Relaxed structures from a DFT study of Al(N(CH3)2)Cl2 adsorbed on Al/Rh-terminated RhAl(110)

They can include metastable forms and reference structures, such as a clean host or a free molecule. Learned potentials proposed many of the starting structures, and made any amorphous part.

A slab (Al33C2Cl2H6NRh32), relaxed in rev-vdW-DF2 with the first 32 atoms held:
76
Lattice="10.3569 0 0 -3.4523 9.7646 0 0 0 25" pbc="T T F"
Rh 0.863 1.221 6
Al 3.452 1.221 6
Rh 6.042 1.221 6
Al 8.631 1.221 6
Al 0 3.662 6
Rh 2.589 3.662 6
Al 5.178 3.662 6
Rh 7.768 3.662 6
Rh -0.863 6.103 6
Al 1.726 6.103 6
Rh 4.315 6.103 6
Al 6.905 6.103 6
Al -1.726 8.544 6
Rh 0.863 8.544 6
Al 3.452 8.544 6
Rh 6.042 8.544 6
Al 0 0 8.114
Rh 2.589 0 8.114
Al 5.178 0 8.114
Rh 7.768 0 8.114
Rh -0.863 2.441 8.114
Al 1.726 2.441 8.114
Rh 4.315 2.441 8.114
Al 6.905 2.441 8.114
Al -1.726 4.882 8.114
Rh 0.863 4.882 8.114
Al 3.452 4.882 8.114
Rh 6.042 4.882 8.114
Rh -2.589 7.324 8.114
Al 0 7.324 8.114
Rh 2.589 7.324 8.114
Al 5.179 7.324 8.114
Rh 0.869 1.217 10.183
Al 3.447 1.212 10.236
Rh 6.038 1.23 10.196
Al 8.627 1.226 10.246
Al 0.002 3.663 10.235
Rh 2.592 3.653 10.175
Rh 7.747 3.667 10.216
Rh -0.869 6.112 10.184
Al 1.721 6.102 10.239
Rh 4.325 6.092 10.197
Rh 0.857 8.545 10.184
Al 3.447 8.547 10.225
Rh 6.057 8.535 10.173
Al -1.721 8.55 10.25
Al 5.194 3.663 10.279
Al 6.907 6.097 10.258
Rh -0.838 2.442 12.235
Rh 0.853 4.883 12.241
Rh 2.595 7.325 12.231
Rh 4.333 9.741 12.217
Rh 2.602 0.019 12.26
Rh 4.323 2.47 12.3
Rh 6.072 4.866 12.333
Rh -2.58 7.334 12.251
Al 0.013 0.016 12.413
Al 5.184 0.028 12.41
Al -1.711 4.864 12.392
Al 3.401 4.871 12.389
Al 0.017 7.333 12.431
Al 5.169 7.333 12.371
Al 1.756 2.459 12.487
Al 6.962 2.353 12.803
Al 4.934 3.063 14.619
N 6.736 2.333 14.822
Cl 5.455 5.285 14.819
H 5.851 0.39 15.01
H 7.859 4.12 15.145
H 7.622 0.43 15.241
C 6.683 0.98 15.428
H 8.747 2.604 15.467
C 7.767 3.106 15.554
Cl 3.72 2.608 16.322
H 6.516 1.06 16.515
H 7.503 3.186 16.622

A slab (Al33C2Cl2H6NRh32), relaxed in rev-vdW-DF2 with the first 32 atoms held:
76
Lattice="10.3569 0 0 -3.4523 9.7646 0 0 0 25" pbc="T T F"
Rh 0.863 1.221 6
Al 3.452 1.221 6
Rh 6.042 1.221 6
Al 8.631 1.221 6
Al 0 3.662 6
Rh 2.589 3.662 6
Al 5.178 3.662 6
Rh 7.768 3.662 6
Rh -0.863 6.103 6
Al 1.726 6.103 6
Rh 4.315 6.103 6
Al 6.905 6.103 6
Al -1.726 8.544 6
Rh 0.863 8.544 6
Al 3.452 8.544 6
Rh 6.042 8.544 6
Al 0 0 8.114
Rh 2.589 0 8.114
Al 5.178 0 8.114
Rh 7.768 0 8.114
Rh -0.863 2.441 8.114
Al 1.726 2.441 8.114
Rh 4.315 2.441 8.114
Al 6.905 2.441 8.114
Al -1.726 4.882 8.114
Rh 0.863 4.882 8.114
Al 3.452 4.882 8.114
Rh 6.042 4.882 8.114
Rh -2.589 7.324 8.114
Al 0 7.324 8.114
Rh 2.589 7.324 8.114
Al 5.179 7.324 8.114
Rh 0.861 1.223 10.181
Al 3.452 1.22 10.24
Rh 6.034 1.227 10.179
Al 8.629 1.214 10.238
Al -0.004 3.668 10.241
Rh 2.596 3.658 10.18
Al 5.178 3.663 10.244
Rh 7.77 3.665 10.209
Rh -0.868 6.109 10.199
Al 1.717 6.109 10.247
Rh 4.316 6.103 10.182
Al 6.9 6.089 10.237
Rh 0.858 8.539 10.205
Al 3.457 8.547 10.235
Rh 6.049 8.54 10.174
Al -1.71 8.55 10.241
Rh 2.576 0.011 12.24
Rh 4.309 2.445 12.25
Rh 9.492 2.421 12.238
Rh 0.859 4.888 12.229
Rh 6.027 4.889 12.245
Rh 2.606 7.332 12.239
Rh 4.314 9.763 12.239
Rh 7.762 7.328 12.261
Al 1.717 2.446 12.403
Al 6.895 2.424 12.407
Al 3.446 4.892 12.409
Al 1.733 9.762 12.396
Al 5.202 7.348 12.461
Al 6.889 9.73 12.46
Al -1.72 4.883 12.554
Al 0.021 7.329 12.788
Al -2.129 7.029 14.649
N -0.206 7.42 14.803
H -0.633 9.515 14.805
Cl 8.239 4.78 15.055
H 0.584 5.47 15.148
H 1.047 9.093 15.251
C -0.009 8.782 15.351
H 1.71 6.812 15.491
C 0.658 6.485 15.562
Cl 7.125 7.958 16.229
H -0.29 8.816 16.416
H 0.366 6.457 16.626

A slab (Al33C2Cl2H6NRh32), relaxed in rev-vdW-DF2 with the first 32 atoms held:
76
Lattice="10.3569 0 0 -3.4523 9.7646 0 0 0 25" pbc="T T F"
Rh 0.863 1.221 6
Al 3.452 1.221 6
Rh 6.042 1.221 6
Al 8.631 1.221 6
Al 0 3.662 6
Rh 2.589 3.662 6
Al 5.178 3.662 6
Rh 7.768 3.662 6
Rh -0.863 6.103 6
Al 1.726 6.103 6
Rh 4.315 6.103 6
Al 6.905 6.103 6
Al -1.726 8.544 6
Rh 0.863 8.544 6
Al 3.452 8.544 6
Rh 6.042 8.544 6
Al 0 0 8.114
Rh 2.589 0 8.114
Al 5.178 0 8.114
Rh 7.768 0 8.114
Rh -0.863 2.441 8.114
Al 1.726 2.441 8.114
Rh 4.315 2.441 8.114
Al 6.905 2.441 8.114
Al -1.726 4.882 8.114
Rh 0.863 4.882 8.114
Al 3.452 4.882 8.114
Rh 6.042 4.882 8.114
Rh -2.589 7.324 8.114
Al 0 7.324 8.114
Rh 2.589 7.324 8.114
Al 5.179 7.324 8.114
Rh 0.859 1.214 10.206
Al 3.452 1.22 10.24
Rh 6.036 1.226 10.18
Al 8.64 1.214 10.247
Al 0.001 3.667 10.235
Rh 2.597 3.656 10.179
Al 5.18 3.662 10.244
Rh 7.768 3.662 10.182
Rh -0.87 6.108 10.173
Al 1.72 6.099 10.237
Rh 4.317 6.106 10.209
Al 6.893 6.094 10.237
Rh 0.866 8.543 10.181
Al 3.459 8.542 10.241
Rh 6.048 8.542 10.199
Al -1.726 8.561 10.241
Rh 4.321 2.436 12.249
Rh -0.861 2.46 12.239
Rh 0.862 4.88 12.239
Rh 6.053 4.871 12.245
Rh 2.57 7.315 12.238
Rh -0.849 9.755 12.24
Rh 4.321 9.763 12.229
Rh -2.583 7.32 12.26
Al 1.721 2.446 12.396
Al 6.915 2.438 12.409
Al 3.439 4.867 12.407
Al 1.733 9.757 12.405
Al -1.71 4.913 12.461
Al -0.027 7.298 12.46
Al 5.177 7.33 12.552
Al -0.002 0.021 12.787
Al 7.337 7.657 14.648
H 2.279 0.128 14.792
N -3.291 9.599 14.802
Cl 5.212 6.918 15.051
H 1.325 1.57 15.248
H 4.967 9.686 15.163
C 1.384 0.471 15.345
H 9.305 1.438 15.488
C 9.353 0.338 15.567
Cl -1.777 6.926 16.228
H 1.517 0.213 16.409
H 9.433 0.062 16.632

A slab (Al33C2Cl2H6NRh32), relaxed in rev-vdW-DF2 with the first 32 atoms held:
76
Lattice="10.3569 0 0 -3.4523 9.7646 0 0 0 25" pbc="T T F"
Rh 0.863 1.221 6
Al 3.452 1.221 6
Rh 6.042 1.221 6
Al 8.631 1.221 6
Al 0 3.662 6
Rh 2.589 3.662 6
Al 5.178 3.662 6
Rh 7.768 3.662 6
Rh -0.863 6.103 6
Al 1.726 6.103 6
Rh 4.315 6.103 6
Al 6.905 6.103 6
Al -1.726 8.544 6
Rh 0.863 8.544 6
Al 3.452 8.544 6
Rh 6.042 8.544 6
Al 0 0 8.114
Rh 2.589 0 8.114
Al 5.178 0 8.114
Rh 7.768 0 8.114
Rh -0.863 2.441 8.114
Al 1.726 2.441 8.114
Rh 4.315 2.441 8.114
Al 6.905 2.441 8.114
Al -1.726 4.882 8.114
Rh 0.863 4.882 8.114
Al 3.452 4.882 8.114
Rh 6.042 4.882 8.114
Rh -2.589 7.324 8.114
Al 0 7.324 8.114
Rh 2.589 7.324 8.114
Al 5.179 7.324 8.114
Rh 0.836 1.24 10.201
Al 3.451 1.216 10.236
Rh 6.046 1.221 10.2
Rh 7.794 3.637 10.219
Rh 2.583 3.669 10.18
Al 5.18 3.664 10.237
Rh -0.852 6.096 10.18
Al 1.728 6.109 10.248
Rh 4.312 6.105 10.181
Al 6.909 6.112 10.233
Al -1.727 8.54 10.239
Rh 0.865 8.54 10.182
Al 3.447 8.535 10.239
Rh 6.028 8.545 10.174
Al 8.637 1.229 10.287
Al -0.003 3.661 10.284
Rh 4.275 2.452 12.231
Rh 6.043 4.922 12.221
Rh -2.58 7.317 12.243
Rh -0.864 9.763 12.236
Rh 7.784 0.022 12.305
Rh 0.876 4.9 12.265
Rh 2.602 7.337 12.257
Al 1.722 2.442 12.38
Al 6.848 2.463 12.446
Al -1.719 4.903 12.389
Al 3.459 4.913 12.404
Al 0.001 7.339 12.446
Al 6.907 9.708 12.373
Al 1.738 9.751 12.428
Rh 9.494 2.437 12.454
Al 5.186 7.363 12.498
Al 8.085 0.954 14.575
N 9.537 2.222 14.71
H 0.568 0.592 14.878
Cl 6.306 2.407 14.893
H 1.285 2.21 15.112
H 8.449 4.028 15.064
C 0.383 1.595 15.295
H -0.134 4.158 15.268
C -1.011 3.506 15.42
Cl 4.665 9.415 16.274
H 0.255 1.482 16.386
H -1.131 3.323 16.505

A slab (Al33C2Cl2H6NRh32), relaxed in rev-vdW-DF2 with the first 32 atoms held:
76
Lattice="10.3569 0 0 -3.4523 9.7646 0 0 0 25" pbc="T T F"
Rh 0.863 1.221 6
Al 3.452 1.221 6
Rh 6.042 1.221 6
Al 8.631 1.221 6
Al 0 3.662 6
Rh 2.589 3.662 6
Al 5.178 3.662 6
Rh 7.768 3.662 6
Rh -0.863 6.103 6
Al 1.726 6.103 6
Rh 4.315 6.103 6
Al 6.905 6.103 6
Al -1.726 8.544 6
Rh 0.863 8.544 6
Al 3.452 8.544 6
Rh 6.042 8.544 6
Al 0 0 8.114
Rh 2.589 0 8.114
Al 5.178 0 8.114
Rh 7.768 0 8.114
Rh -0.863 2.441 8.114
Al 1.726 2.441 8.114
Rh 4.315 2.441 8.114
Al 6.905 2.441 8.114
Al -1.726 4.882 8.114
Rh 0.863 4.882 8.114
Al 3.452 4.882 8.114
Rh 6.042 4.882 8.114
Rh -2.589 7.324 8.114
Al 0 7.324 8.114
Rh 2.589 7.324 8.114
Al 5.179 7.324 8.114
Rh 0.86 1.221 10.182
Al 3.457 1.227 10.236
Rh 6.049 1.217 10.186
Al -0.011 3.649 10.234
Rh 2.58 3.661 10.175
Al 5.18 3.659 10.242
Rh 7.769 3.658 10.184
Rh -0.859 6.104 10.196
Rh 4.298 6.116 10.199
Al 6.905 6.099 10.234
Al -1.726 8.544 10.24
Rh 0.881 8.527 10.218
Rh 6.031 8.554 10.178
Al 8.633 1.229 10.253
Al 1.732 6.114 10.266
Al 3.449 8.546 10.268
Rh 2.589 0.026 12.228
Rh 4.323 2.439 12.248
Rh 6.038 4.888 12.24
Rh 7.733 7.331 12.228
Rh 7.777 0.015 12.259
Rh -0.849 2.459 12.269
Rh 0.875 4.9 12.281
Al 0.005 0.025 12.409
Al 5.174 0.023 12.412
Al 6.911 2.465 12.449
Al 3.461 4.834 12.386
Al -1.721 4.881 12.434
Rh 2.567 7.334 12.354
Al 5.184 7.317 12.389
Al 1.731 2.47 12.464
Al -0.068 7.337 12.508
Al 1.117 5.664 14.605
Cl 2.941 6.946 14.919
Cl -0.449 7.235 15.046
H -0.405 2.845 15.236
H 2.173 2.595 15.335
N 1.017 4.323 15.845
H 3.101 3.998 15.944
C -0.243 3.634 16.015
H -1.089 4.336 15.952
C 2.152 3.451 16.055
H -0.281 3.131 16.998
H 2.122 3.007 17.067
